Relaxed surfaces of Zn2AgInTe4 (I-42m)

Miller indices refer to the conventional cell with roughly a = 6.3 Å, c = 12.3 Å. A slab's termination, or an adsorbate's site, needn't be the most stable one. Unless it was free, the lattice is the bulk crystal's, which may come from another functional.

A (102) slab (4 Ag, 4 In, 16 Te and 8 Zn atoms), relaxed in r2SCAN+rVV10 with the first 16 atoms held:
32
Lattice="6.26 0 0 0 17.7106 0 0 0 21.2145" pbc="T T F"
Te 1.581 2.13 9.437
Te 1.549 11.008 9.414
Zn 0 0.002 9.5
In 0 4.43 9.5
Zn 0 8.858 9.5
Ag 0 13.285 9.5
Te 1.581 6.73 9.564
Te 1.549 15.563 9.587
Te 4.679 17.65 11.628
Ag 3.13 2.217 11.714
Zn 3.13 6.645 11.714
Te 4.711 8.772 11.651
In 3.13 11.073 11.714
Zn 3.13 15.5 11.714
Te 4.679 4.495 11.801
Te 4.711 13.373 11.778
Te 4.821 13.112 7.019
Te 4.847 4.304 7.102
Te 4.947 0.039 7.202
Te 5.074 8.95 7.175
Zn 3.644 2.219 7.898
Ag 3.713 6.701 7.868
Zn 3.674 10.919 7.915
In 3.701 15.388 7.881
In 0.571 0.114 13.334
Zn 0.544 4.583 13.299
Ag 0.583 8.801 13.346
Zn 0.514 13.284 13.317
Te 1.944 6.552 14.04
Te 1.817 15.463 14.012
Te 1.717 11.198 14.113
Te 1.691 2.391 14.195

A (102) slab with O added as an adsorbate (4 Ag, 4 In, 1 O, 16 Te and 8 Zn atoms), relaxed in r2SCAN+rVV10 with the first 16 atoms held:
33
Lattice="6.26 0 0 0 17.7106 0 0 0 21.2145" pbc="T T F"
Te 4.821 13.112 5.769
Te 4.847 4.304 5.852
Te 5.074 8.95 5.925
Te 4.947 0.039 5.952
Zn 3.644 2.219 6.648
Ag 3.713 6.701 6.618
In 3.701 15.388 6.631
Zn 3.674 10.919 6.665
Te 1.581 2.13 8.187
Te 1.549 11.008 8.164
Zn 0 0.002 8.25
In 0 4.43 8.25
Te 1.581 6.73 8.314
Zn 0 8.858 8.25
Ag 0 13.285 8.25
Te 1.549 15.563 8.337
Te 4.729 0.017 10.391
Te 4.734 8.766 10.431
Te 4.55 13.255 10.385
Te 4.662 4.477 10.547
Zn 3.046 6.694 10.543
Zn 3.193 15.482 10.503
In 2.961 10.917 10.574
Ag 2.911 2.25 10.668
In 0.759 0.477 11.894
Zn 0.465 4.75 12.09
Zn 0.173 13.082 12.12
Ag 0.527 8.888 12.196
O 0.315 14.888 12.6
Te 1.966 15.85 12.807
Te 1.908 6.668 12.87
Te 1.65 11.246 12.997
Te 1.66 2.672 13.135

A (102) slab with O added as an adsorbate (4 Ag, 4 In, 1 O, 16 Te and 8 Zn atoms), relaxed in r2SCAN+rVV10 with the first 16 atoms held:
33
Lattice="6.26 0 0 0 17.7106 0 0 0 21.2145" pbc="T T F"
Te 4.821 13.112 5.769
Te 4.847 4.304 5.852
Te 5.074 8.95 5.925
Te 4.947 0.039 5.952
Zn 3.644 2.219 6.648
Ag 3.713 6.701 6.618
In 3.701 15.388 6.631
Zn 3.674 10.919 6.665
Te 1.581 2.13 8.187
Te 1.549 11.008 8.164
Zn 0 0.002 8.25
In 0 4.43 8.25
Te 1.581 6.73 8.314
Zn 0 8.858 8.25
Ag 0 13.285 8.25
Te 1.549 15.563 8.337
Te 4.737 8.824 10.439
Te 4.607 13.366 10.426
Te 4.946 0.625 10.477
Ag 2.832 2.721 10.584
Te 4.797 4.668 10.594
Zn 3.026 6.795 10.554
In 2.997 10.999 10.576
Zn 2.948 15.321 10.689
O 3.397 17.197 10.985
In 1.275 0.085 11.868
Zn 0.653 4.532 12.131
Zn 0.271 13.21 12.095
Ag 0.538 8.753 12.211
Te 1.972 6.566 12.901
Te 1.586 11.197 12.948
Te 1.585 15.268 12.956
Te 1.851 2.429 13.141

A (102) slab with O added as an adsorbate (4 Ag, 4 In, 1 O, 16 Te and 8 Zn atoms), relaxed in r2SCAN+rVV10 with the first 16 atoms held:
33
Lattice="6.26 0 0 0 17.7106 0 0 0 21.2145" pbc="T T F"
Te 4.821 13.112 5.769
Te 4.847 4.304 5.852
Te 5.074 8.95 5.925
Te 4.947 0.039 5.952
Zn 3.644 2.219 6.648
Ag 3.713 6.701 6.618
In 3.701 15.388 6.631
Zn 3.674 10.919 6.665
Te 1.581 2.13 8.187
Te 1.549 11.008 8.164
Zn 0 0.002 8.25
In 0 4.43 8.25
Te 1.581 6.73 8.314
Zn 0 8.858 8.25
Ag 0 13.285 8.25
Te 1.549 15.563 8.337
Te 4.552 0.065 10.27
Te 4.758 8.757 10.43
Zn 3.077 6.66 10.521
Te 4.661 13.345 10.473
Zn 3.161 15.502 10.473
Te 4.632 4.42 10.552
In 3.05 10.952 10.55
Ag 2.64 2.311 10.799
Zn 0.453 13.273 12.009
Zn 0.444 4.674 12.113
Ag 0.583 8.865 12.17
In 0.239 17.561 12.169
Te 1.809 15.414 12.746
Te 1.93 6.612 12.831
Te 1.682 11.25 12.945
Te 1.569 2.641 13.274
O 0.133 1.299 13.543

A (102) slab with S added as an adsorbate (4 Ag, 4 In, 1 S, 16 Te and 8 Zn atoms), relaxed in r2SCAN+rVV10 with the first 16 atoms held:
33
Lattice="6.26 0 0 0 17.7106 0 0 0 21.2145" pbc="T T F"
Te 4.821 13.112 5.769
Te 4.847 4.304 5.852
Te 5.074 8.95 5.925
Te 4.947 0.039 5.952
Zn 3.644 2.219 6.648
Ag 3.713 6.701 6.618
In 3.701 15.388 6.631
Zn 3.674 10.919 6.665
Te 1.581 2.13 8.187
Te 1.549 11.008 8.164
Zn 0 0.002 8.25
In 0 4.43 8.25
Te 1.581 6.73 8.314
Zn 0 8.858 8.25
Ag 0 13.285 8.25
Te 1.549 15.563 8.337
Te 4.644 0.038 10.326
Te 4.503 4.386 10.44
Zn 3.013 6.675 10.537
Te 4.789 8.759 10.462
Te 4.666 13.371 10.462
Zn 3.168 15.51 10.511
In 3.06 10.975 10.57
Ag 2.75 2.155 10.719
In 0.616 0.274 11.945
Zn 0.455 13.455 11.998
Ag 0.705 9.055 12.092
Zn 6.202 4.468 12.382
Te 1.771 15.604 12.732
Te 2.324 7.006 13.03
Te 1.712 11.452 12.95
Te 1.481 2.536 13.149
S 0.042 6.32 13.583

A (102) slab with S added as an adsorbate (4 Ag, 4 In, 1 S, 16 Te and 8 Zn atoms), relaxed in r2SCAN+rVV10 with the first 16 atoms held:
33
Lattice="6.26 0 0 0 17.7106 0 0 0 21.2145" pbc="T T F"
Te 4.821 13.112 5.769
Te 4.847 4.304 5.852
Te 5.074 8.95 5.925
Te 4.947 0.039 5.952
Zn 3.644 2.219 6.648
Ag 3.713 6.701 6.618
In 3.701 15.388 6.631
Zn 3.674 10.919 6.665
Te 1.581 2.13 8.187
Te 1.549 11.008 8.164
Zn 0 0.002 8.25
In 0 4.43 8.25
Te 1.581 6.73 8.314
Zn 0 8.858 8.25
Ag 0 13.285 8.25
Te 1.549 15.563 8.337
Te 4.603 17.693 10.325
Te 4.559 13.386 10.379
Te 4.675 4.417 10.538
Zn 3.095 6.674 10.541
Te 4.819 8.768 10.489
Zn 3.061 15.496 10.513
In 3.026 10.953 10.579
Ag 2.868 2.249 10.674
In 0.445 0.055 12.093
Zn 0.511 4.432 12.056
Ag 0.746 8.582 12.128
Zn 6.229 13.524 12.333
Te 1.699 15.403 12.782
Te 2.001 6.305 12.867
Te 1.559 2.27 13.119
Te 2.048 10.799 13.224
S 6.073 11.661 13.519

A (102) slab with S added as an adsorbate (4 Ag, 4 In, 1 S, 16 Te and 8 Zn atoms), relaxed in r2SCAN+rVV10 with the first 16 atoms held:
33
Lattice="6.26 0 0 0 17.7106 0 0 0 21.2145" pbc="T T F"
Te 4.821 13.112 5.769
Te 4.847 4.304 5.852
Te 5.074 8.95 5.925
Te 4.947 0.039 5.952
Zn 3.644 2.219 6.648
Ag 3.713 6.701 6.618
In 3.701 15.388 6.631
Zn 3.674 10.919 6.665
Te 1.581 2.13 8.187
Te 1.549 11.008 8.164
Zn 0 0.002 8.25
In 0 4.43 8.25
Te 1.581 6.73 8.314
Zn 0 8.858 8.25
Ag 0 13.285 8.25
Te 1.549 15.563 8.337
Te 4.597 0.042 10.272
Te 4.753 8.775 10.428
Zn 3.086 6.673 10.526
Te 4.662 13.371 10.479
Zn 3.147 15.524 10.48
Te 4.653 4.416 10.593
In 3.049 10.98 10.555
Ag 2.725 2.234 10.736
Zn 0.454 13.333 12.023
Zn 0.506 4.718 12.103
Ag 0.573 8.92 12.17
In 0.161 17.623 12.322
Te 1.935 6.676 12.837
Te 1.805 15.481 12.752
Te 1.681 11.299 12.945
Te 1.651 2.632 13.253
S 5.884 1.479 14.05

A (102) slab with S added as an adsorbate (4 Ag, 4 In, 1 S, 16 Te and 8 Zn atoms), relaxed in r2SCAN+rVV10 with the first 16 atoms held:
33
Lattice="6.26 0 0 0 17.7106 0 0 0 21.2145" pbc="T T F"
Te 4.821 13.112 5.769
Te 4.847 4.304 5.852
Te 5.074 8.95 5.925
Te 4.947 0.039 5.952
Zn 3.644 2.219 6.648
Ag 3.713 6.701 6.618
In 3.701 15.388 6.631
Zn 3.674 10.919 6.665
Te 1.581 2.13 8.187
Te 1.549 11.008 8.164
Zn 0 0.002 8.25
In 0 4.43 8.25
Te 1.581 6.73 8.314
Zn 0 8.858 8.25
Ag 0 13.285 8.25
Te 1.549 15.563 8.337
Te 4.548 4.401 10.447
Te 4.738 17.699 10.357
Te 4.707 8.694 10.451
Te 4.635 13.322 10.467
Zn 3.148 15.479 10.545
Ag 2.814 2.125 10.627
Zn 2.969 6.624 10.564
In 3.043 10.931 10.563
In 0.71 0.316 12.026
Zn 0.426 13.309 12.02
Ag 0.558 8.7 12.212
Zn 0.129 4.487 12.281
Te 1.717 15.491 12.75
Te 1.771 6.34 12.854
Te 1.584 11.191 12.899
Te 2.51 2.077 13.326
S 0.057 2.496 13.526

A (102) slab with S added as an adsorbate (4 Ag, 4 In, 1 S, 16 Te and 8 Zn atoms, net moment 1 μB), relaxed in r2SCAN+rVV10 with the first 16 atoms held:
33
Lattice="6.26 0 0 0 17.7106 0 0 0 21.2145" pbc="T T F"
Te 4.821 13.112 5.769
Te 4.847 4.304 5.852
Te 5.074 8.95 5.925
Te 4.947 0.039 5.952
Zn 3.644 2.219 6.648
Ag 3.713 6.701 6.618
In 3.701 15.388 6.631
Zn 3.674 10.919 6.665
Te 1.581 2.13 8.187
Te 1.549 11.008 8.164
Zn 0 0.002 8.25
In 0 4.43 8.25
Te 1.581 6.73 8.314
Zn 0 8.858 8.25
Ag 0 13.285 8.25
Te 1.549 15.563 8.337
Te 4.71 17.709 10.315
Te 4.679 13.311 10.421
Zn 3.22 15.498 10.424
Te 4.622 4.43 10.535
Te 4.667 8.819 10.453
Zn 3.047 6.67 10.563
In 2.931 11.076 10.635
Ag 2.887 2.198 10.701
Zn 0.436 4.39 12.121
Ag 0.498 8.907 12.229
Zn 0.042 13.66 12.5
In 0.271 17.431 12.463
Te 1.733 6.517 12.787
Te 1.414 11.418 12.949
Te 2.377 15.472 12.909
Te 1.451 2.174 13.068
S 5.283 15.488 13.561

A (102) slab (4 Ag, 4 In, 16 Te and 8 Zn atoms), relaxed in r2SCAN+rVV10 with the first 16 atoms held:
32
Lattice="6.26 0 0 0 17.7106 0 0 0 21.2145" pbc="T T F"
Te 4.821 13.112 5.769
Te 4.847 4.304 5.852
Te 5.074 8.95 5.925
Te 4.947 0.039 5.952
Zn 3.644 2.219 6.648
Ag 3.713 6.701 6.618
In 3.701 15.388 6.631
Zn 3.674 10.919 6.665
Te 1.581 2.13 8.187
Te 1.549 11.008 8.164
Zn 0 0.002 8.25
In 0 4.43 8.25
Te 1.581 6.73 8.314
Zn 0 8.858 8.25
Ag 0 13.285 8.25
Te 1.549 15.563 8.337
Te 4.611 0.011 10.313
Te 4.738 8.744 10.441
Te 4.648 4.428 10.543
Zn 3.05 6.655 10.544
Te 4.642 13.331 10.468
Zn 3.147 15.481 10.506
In 3.032 10.946 10.565
Ag 2.831 2.252 10.697
In 0.485 0.131 12.047
Zn 0.425 13.305 12.026
Zn 0.463 4.558 12.099
Ag 0.567 8.793 12.193
Te 1.741 15.48 12.736
Te 1.892 6.514 12.857
Te 1.621 11.234 12.93
Te 1.52 2.368 13.133
